Relaxed structures: TiTl on amorphous ZrO2

The learned potential PET-MAD made the oxide and the electrode by melting and quenching. DFT then relaxed the atoms toward forces of 0.1 eV/Å.

A periodic stack of oxide and electrode (O84Ti26Tl26Zr42), relaxed in r2SCAN:
178
Lattice="10.5 0 0 0 10.5 0 0 0 27.0743" pbc="T T T"
Zr 6.737 8.587 0.045
O 10.362 8.647 0.09
Zr 8.051 1.936 0.387
Zr 4.106 0.093 0.478
O 0.187 5.461 0.501
Zr 3.719 3.464 0.619
O 7.408 0.038 0.74
O 5.88 6.69 0.836
O 1.801 2.769 1.234
O 7.14 3.738 1.152
Zr 9.748 7.031 1.193
O 9.709 2.904 1.416
O 5.06 9.019 1.384
O 2.209 10.404 1.505
O 10.233 0.349 1.784
O 2.488 7.558 1.758
O 8.028 8.288 1.801
O 4.637 1.692 1.877
O 4.021 4.899 2.032
Zr 4.36 7.249 2.221
O 8.708 5.706 2.502
O 7.728 1.699 2.618
Zr 8.423 10.091 2.556
Zr 0.808 1.946 2.784
Zr 8.215 3.724 2.979
Zr 1.697 8.975 2.982
O 10.386 7.807 3.079
Zr 5.763 1.386 3.616
O 6.683 10.093 3.732
O 3.556 8.708 3.77
O 2.458 2.962 3.922
O 10.032 3.122 3.929
O 6.153 3.471 3.931
Zr 3.981 4.473 4.033
O 5.146 6.37 4.001
O 1.374 0.362 4.05
Zr 9.021 6.673 4.306
O 9.249 10.213 4.465
O 2.564 5.737 4.585
O 4.175 0.774 4.83
O 8.25 4.732 4.836
O 7.658 7.785 5.227
O 1.4 8.537 5.476
O 6.812 1.477 5.602
O 10.38 6.006 5.583
Zr 2.78 2.03 5.715
Zr 3.591 9.416 5.691
Zr 7.515 10.06 5.728
O 4.313 3.404 5.777
Zr 5.73 7.093 5.782
Zr 10.112 3.824 5.898
Zr 0.304 10.402 5.913
O 0.625 1.989 6.056
Zr 6.709 3.565 6.097
Zr 1.839 6.518 6.176
O 5.628 9.18 6.23
O 3.724 7.414 6.425
O 6.202 5.454 6.644
O 2.392 0.187 6.665
O 1.466 4.471 6.906
O 9.121 10.057 6.946
O 8.549 3.342 6.952
Ti 1.909 3.925 8.703
Tl 4.894 3.44 8.787
Tl 5.798 0.187 9.481
Tl 0.601 1.403 9.467
Tl 4.296 7.347 9.511
Tl 8.358 3.96 9.685
Tl 1.14 6.806 9.797
Tl 9.426 9.216 9.757
Ti 3.019 2.234 10.788
Tl 2.695 9.832 10.759
Ti 3.16 4.978 10.858
Tl 6.902 7.746 11.108
Ti 0.668 3.745 11.179
Tl 5.734 4.004 11.912
Tl 9.403 6.158 11.929
Tl 8.418 1.91 12.127
Ti 0.642 0.915 12.556
Tl 5.46 0.889 12.578
Tl 3.832 7.524 12.687
Ti 0.932 8.368 12.69
Ti 1.667 5.589 13.12
Tl 8.765 9.413 13.074
Tl 2.987 3.088 13.436
Ti 2.886 10.363 13.675
Tl 9.927 3.597 14.081
Ti 6.977 3.376 14.461
Tl 6.061 6.168 14.451
Ti 5.457 9.197 14.681
Ti 10.244 6.744 14.779
Ti 7.532 0.779 15.006
Ti 2.226 7.534 15.122
Ti 0.489 9.866 15.077
Ti 4.883 1.36 15.405
Ti 1.75 1.739 15.56
Ti 1.459 4.661 15.704
Tl 8.016 8.254 15.926
Ti 3.093 9.837 16.282
Tl 4.222 4.279 16.472
Ti 9.879 2.528 16.75
Tl 4.647 7.533 17.139
Ti 5.926 10.122 17.218
Tl 6.897 2.577 17.331
Ti 0.407 8.166 17.262
Tl 9.936 5.372 17.6
Ti 1.031 0.349 17.791
Tl 8.732 10.479 17.8
Ti 2.238 6.136 18.031
Tl 3.758 1.319 18.188
Ti 1.661 3.314 18.166
Tl 6.955 5.666 18.356
Ti 2.627 8.661 18.991
Zr 9.878 2.138 19.937
O 2.43 6.772 19.912
Ti 10.124 8.691 19.853
O 1.143 3.166 20.029
O 10.476 0.193 20.641
Zr 0.678 5.136 20.574
O 8.265 8.624 20.588
O 7.949 1.807 20.741
O 5.502 3.482 20.756
O 9.354 4.014 20.838
O 10.171 6.939 20.816
O 5.46 10.353 20.812
O 2.768 9.266 20.888
Zr 7.358 10.396 20.901
Zr 7.298 3.577 21.601
Zr 3.096 7.27 21.784
O 3.028 2.092 21.926
O 4.697 6.028 21.879
Zr 3.857 0.251 21.968
Zr 3.995 3.937 21.969
O 2.13 5.226 22.127
Zr 8.601 7.255 22.125
O 7.628 5.441 22.403
Zr 0.532 9.842 22.451
O 6.753 7.881 22.885
O 1.555 8.044 22.866
O 7.392 0.116 22.964
O 9.411 8.876 23.142
O 4.196 8.877 23.183
O 10.369 1.244 23.283
O 5.591 3.89 23.273
O 2.259 0.102 23.413
O 8.223 2.859 23.374
O 4.979 0.905 23.667
Zr 5.779 6.286 23.694
Zr 1.695 2.048 23.948
O 9.485 6.458 23.911
O 3.205 3.515 24.055
O 3.603 6.59 24.161
Zr 6.02 9.469 24.176
Zr 8.877 4.54 24.293
Zr 8.618 0.977 24.364
O 0.464 3.968 24.527
Zr 2.51 8.561 24.643
Zr 2.105 5.321 24.661
Zr 5.247 2.557 24.882
O 7.066 5.245 24.919
O 0.533 9.592 24.922
Zr 9.661 8.092 25.17
O 1.255 7.052 25.307
O 5.87 7.63 25.284
O 7.975 9.407 25.297
O 7.047 1.865 25.565
O 1.416 1.738 25.832
O 5.444 9.972 26.081
O 9.517 1.13 26.241
O 8.855 3.898 26.199
O 2.709 9.722 26.264
O 4.069 1.845 26.383
O 5.181 4.176 26.366
O 2.385 4.465 26.451
O 8.353 6.954 26.65
Zr 0.4 3.644 26.908
Zr 6.884 5.252 26.933
Zr 0.786 10.473 26.904

A periodic stack of oxide and electrode (O84Ti26Tl26Zr42), relaxed in r2SCAN:
178
Lattice="10.5 0 0 0 10.5 0 0 0 26.4984" pbc="T T T"
Zr 6.735 6.194 0.025
Zr 8.281 9.538 0.032
O 4.686 10.342 0.047
Zr 3.836 8.552 0.166
Zr 1.729 5.714 0.261
O 0.713 0.981 0.417
Zr 7.88 2.732 0.363
Zr 2.117 2.444 0.734
O 4.951 6.758 0.804
O 8.575 0.868 0.931
O 6.05 1.792 0.855
O 6.532 4.397 1.114
O 2.257 7.508 1.118
O 6.772 9.223 1.327
O 8.159 6.829 1.371
O 2.502 4.31 1.71
O 0.33 6.012 1.766
O 9.549 9.148 1.841
Zr 4.89 3.486 1.871
O 3.525 1.404 1.965
Zr 5.379 0.231 2.23
Zr 10.141 0.715 2.22
O 8.914 3.149 2.228
O 4.239 8.922 2.248
Zr 9.058 5.236 2.345
O 1.123 2.151 2.687
Zr 0.84 7.881 2.84
Zr 4.45 6.942 2.931
Zr 7.816 8.385 2.916
O 1.231 9.936 2.985
O 5.615 2.267 3.288
O 4.53 4.868 3.317
O 6.454 6.943 3.29
O 6.909 10.242 3.549
O 2.43 6.632 3.571
O 9.518 7.202 3.682
Zr 2.471 0.95 3.792
Zr 2.004 4.447 3.867
O 9.27 1.03 4.026
O 10.489 4.386 3.994
O 7.851 4.779 4.086
O 4.243 0.113 4.351
O 3.1 2.845 4.416
Zr 8.976 3.001 4.514
O 4.617 7.17 5.007
O 1.002 8.031 5.043
O 7.793 8.448 5.044
Zr 5.206 3.011 5.179
Zr 6.764 6.159 5.213
Zr 7.635 0.123 5.387
O 7.24 2.185 5.41
O 2.315 5.176 5.731
Zr 2.717 7.066 5.72
O 1.994 0.507 5.804
Zr 9.591 7.836 5.809
O 5.748 4.718 6.048
O 10.047 2.417 6.251
O 9.489 9.925 6.321
O 8.411 6.32 6.384
Zr 4.217 10.488 6.387
O 4.516 1.917 6.644
O 6.137 10.149 6.55
Zr 0.367 0.802 6.889
O 3.399 8.587 7.059
Tl 9.261 4.575 8.173
Tl 4.109 4.846 8.725
Tl 0.542 7.18 8.705
Ti 3.208 8.361 8.9
Tl 9.653 10.374 9.648
Tl 2.544 0.455 9.701
Tl 5.764 9.481 9.889
Tl 1.707 3.184 10.12
Tl 8.224 7.527 10.461
Tl 5.551 1.709 10.808
Tl 7.016 4.721 10.797
Ti 2.488 6.093 10.781
Ti 5.195 6.973 10.961
Ti 10.216 5.17 11.249
Ti 0.298 7.835 11.611
Ti 3.003 8.532 11.628
Tl 8.848 2.521 11.693
Ti 4.045 3.923 12.057
Ti 7.93 10.079 12.15
Tl 0.587 0.153 12.427
Ti 3.281 1.163 12.916
Ti 1.218 3.243 12.918
Ti 5.242 9.431 13.003
Ti 7.219 7.363 13.212
Ti 1.42 5.979 13.306
Ti 4.091 6.586 13.258
Ti 6.023 1.617 13.586
Ti 9.26 5.139 13.828
Tl 6.35 4.601 13.856
Ti 2.34 8.877 13.974
Tl 9.838 8.122 14.26
Tl 9.117 1.474 14.643
Ti 3.726 3.159 14.738
Ti 7.308 9.755 14.885
Ti 4.159 0.276 15.234
Ti 1.462 1.146 15.167
Tl 0.963 4.017 15.635
Tl 5.332 7.974 15.572
Ti 7.891 6.718 15.94
Tl 2.757 6.454 15.952
Tl 6.256 1.808 16.465
Tl 8.64 4.024 16.715
Tl 5.438 5.012 16.803
Tl 1.922 9.188 16.79
Tl 9.208 9.169 17.136
Tl 3.068 1.974 17.541
Tl 0.067 6.335 17.762
Tl 4.844 9.719 17.878
Ti 8.733 1.4 18
Ti 6.732 7.695 18.389
Ti 0.566 2.962 18.523
Ti 0.72 0.394 18.608
O 7.901 0.455 19.516
Zr 6.162 1.627 19.5
O 7.705 2.954 19.527
O 5.583 6.744 19.655
O 2.947 5.109 19.92
O 7.681 8.312 20.218
O 4.903 2.932 20.442
O 0.341 3.389 20.4
Zr 4.796 4.991 20.426
O 0.359 10.344 20.433
O 1.296 7.466 20.544
O 5.41 0.164 20.805
Zr 1.206 5.537 20.803
Zr 5.462 8.625 20.764
O 9.514 5.52 20.855
Zr 8.687 3.596 21.104
Zr 8.835 10.033 21.065
O 2.743 0.379 21.406
O 7.003 4.994 21.485
Zr 1.731 9.078 21.639
Zr 0.991 1.712 21.74
Zr 8.176 6.795 21.736
O 3.709 8.21 21.737
O 9.268 1.606 21.822
Zr 4.363 1.533 22.125
O 2.674 2.758 22.146
O 9.636 8.328 22.133
O 6.538 2.235 22.314
O 4.583 5.369 22.409
O 6.401 7.825 22.465
O 1.909 5.396 22.68
O 7.676 10.174 22.705
O 0.782 0.09 23.073
O 8.376 3.702 23.218
Zr 6.191 4.153 23.35
O 0.562 3.144 23.4
Zr 3.458 6.821 23.418
O 1.671 7.945 23.373
O 9.013 6.196 23.53
O 4.92 0.322 23.724
Zr 7.968 1.559 23.652
O 4.452 3.006 23.784
Zr 2.458 3.717 24.029
Zr 10.284 7.684 24.085
Zr 6.226 9.153 24.055
Zr 9.767 4.314 24.685
O 6.38 5.489 24.723
O 4.558 8.034 24.69
O 6.662 2.713 24.977
O 3.022 5.609 25.035
Zr 1.145 0.174 25.097
O 2.592 1.652 25.118
O 7.223 0.171 25.152
O 9.197 2.3 25.22
O 9.927 9.29 25.248
O 0.306 6.203 25.346
O 7.325 8.038 25.391
Zr 4.934 1.604 25.491
O 2.259 9.263 25.647
O 1.167 3.824 25.875
O 8.74 4.638 26.422
O 3.989 3.148 26.495

A periodic stack of oxide and electrode (O84Ti26Tl26Zr42), relaxed in r2SCAN:
178
Lattice="10.5 0 0 0 10.5 0 0 0 26.1724" pbc="T T T"
O 4.542 2.244 0.033
Zr 6.831 5.41 0.252
O 2.464 0.349 0.4
Zr 9.789 3.914 0.427
Zr 3.807 7.118 0.397
Zr 8.632 9.013 0.385
O 8.432 2.251 0.648
O 0.985 2.61 0.665
O 4.728 8.999 0.68
O 1.929 8.135 0.989
O 10.394 10.357 1.114
Zr 6.402 1.943 1.216
O 0.644 5.045 1.299
O 7.173 7.922 1.348
O 5.212 6.03 1.451
O 9.733 7.778 1.535
O 6.236 3.866 1.64
O 3.075 3.755 1.703
O 8.26 5.344 1.846
O 7.727 10.343 1.785
Zr 1.946 9.788 2.118
O 5.073 0.8 2.2
Zr 1.004 6.7 2.282
Zr 9.351 1.14 2.43
Zr 5.888 9.316 2.438
O 9.778 3.179 2.628
O 3.182 6.713 2.555
Zr 1.446 3.214 2.855
Zr 4.314 4.837 2.898
Zr 8.267 7.175 3.033
O 1.094 1.049 3.123
O 7.427 1.984 3.173
O 3.76 9.45 3.283
Zr 7.724 4.048 3.387
O 1.721 5.004 3.728
O 10.133 6.542 3.74
O 6.156 7.793 3.748
O 1.308 8.523 3.705
O 3.553 2.832 3.967
O 5.834 4.147 4.083
Zr 4.313 0.999 4.335
O 9.345 0.725 4.4
O 6.202 10.318 4.399
O 7.843 5.768 4.549
Zr 3.377 7.638 4.515
O 8.623 8.466 4.581
O 4.076 5.71 4.796
O 0.906 2.936 5.066
Zr 7.549 1.42 5.245
Zr 0.786 0.927 5.3
O 8.205 3.366 5.333
O 2.704 0.461 5.354
Zr 10.459 7.723 5.382
O 5.531 1.983 5.731
O 1.891 6.988 5.711
Zr 6.706 8.58 5.663
Zr 1.496 4.829 5.762
Zr 4.825 3.994 5.918
O 4.612 8.288 6.029
O 10.209 5.784 6.327
O 0.176 9.6 6.326
Zr 8.173 5.156 6.481
O 7.553 10.319 6.592
O 3.013 4.131 6.766
O 6.263 4.807 6.946
O 7.951 7.313 6.937
Ti 9.268 10.122 7.533
Ti 4.589 8.547 7.942
Ti 6.438 0.029 8.221
Tl 9.368 2.317 8.245
Tl 3.593 0.687 8.677
Ti 7.485 7.863 8.7
Tl 2.201 6.95 9.064
Tl 5.219 6.234 9.57
Tl 6.635 2.372 9.867
Ti 8.695 10.207 10.028
Tl 0.644 4.533 10.118
Tl 1.009 1.144 10.422
Tl 8.008 5.521 10.434
Tl 5.71 9.265 10.592
Ti 2.833 9.322 10.766
Tl 0.082 8.014 11.082
Tl 3.762 4.127 11.186
Ti 9.169 2.718 11.424
Ti 4.479 1.401 11.498
Ti 7.929 8.35 12.041
Ti 7.268 0.662 12.228
Ti 4.319 7.074 12.218
Ti 9.902 0.009 12.648
Ti 6.726 3.618 12.559
Ti 9.342 4.978 12.888
Ti 0.877 3.011 13.004
Tl 1.708 5.811 13.206
Tl 2.537 0.808 13.276
Ti 2.248 8.591 13.285
Ti 5.007 9.486 13.329
Ti 9.868 7.738 14.012
Ti 8.849 2.268 14.143
Tl 6.944 6.725 14.083
Tl 4.565 4.488 14.307
Tl 5.779 1.524 14.516
Ti 7.982 9.72 14.549
Ti 4.143 7.431 14.978
Ti 0.285 10.37 14.95
Tl 10.121 4.918 15.666
Tl 1.465 7.855 15.894
Tl 1.411 2.25 16.008
Ti 3.239 10.226 15.971
Tl 7.342 3.54 16.503
Tl 5.875 9.451 16.576
Tl 2.863 4.968 16.814
Tl 5.877 6.223 16.9
Tl 8.91 0.796 17.011
Tl 9.039 8.011 17.087
Tl 4.541 2.196 17.408
Ti 0.987 9.953 17.753
Ti 3.225 8.207 17.992
Ti 0.732 6.37 18.284
O 1.073 0.448 19.345
O 0.617 4.681 19.28
O 8.03 5.028 19.423
O 2.108 7.131 19.549
Zr 6.096 5.089 19.648
O 4.258 8.764 19.578
Zr 3.119 0.135 19.88
O 3.199 2.144 20.014
O 3.946 5.142 20.043
Zr 9.685 0.773 20.169
Zr 2.349 3.84 20.161
O 7.669 10.482 20.205
O 8.45 2.436 20.291
O 5.964 6.957 20.344
Zr 9.479 4.283 20.488
Zr 6.187 9.137 20.568
O 5.212 0.423 20.823
Zr 3.827 7.053 20.835
Zr 0.589 7.84 21.023
O 0.457 2.592 21.066
O 6.093 3.685 21.194
Zr 6.806 1.675 21.281
O 9.951 6.161 21.314
O 2.264 9.523 21.331
O 9.999 9.567 21.305
O 2.194 4.305 22.115
O 2.24 7.146 22.239
O 4.773 8.472 22.195
O 7.356 8.694 22.248
O 9.283 4.039 22.582
O 8.387 0.911 22.695
O 4.663 5.961 22.654
Zr 0.66 3.216 23.04
O 7.265 5.812 23.106
O 6.316 2.191 23.208
O 10.217 7.76 23.198
Zr 9.043 9.423 23.22
Zr 5.798 4.191 23.269
Zr 2.685 9.146 23.271
Zr 6.136 7.453 23.432
Zr 9.377 5.925 23.498
Zr 2.801 5.716 23.73
O 1.029 10.076 24.014
O 4.016 10.408 23.981
O 3.986 3.996 24.138
O 0.752 5.056 24.062
O 1.884 2.233 24.402
Zr 7.865 1.803 24.543
O 3.223 7.647 24.58
O 9.863 2.571 24.739
O 7.956 8.231 24.709
O 9.126 0.04 25.051
O 6.814 3.77 25.106
O 5.636 6.601 25.243
Zr 0.616 0.881 25.487
O 8.858 5.389 25.479
O 6.498 0.703 25.663
Zr 4.404 0.248 25.811
O 2.873 5.438 25.821
Zr 2.927 3.34 25.876
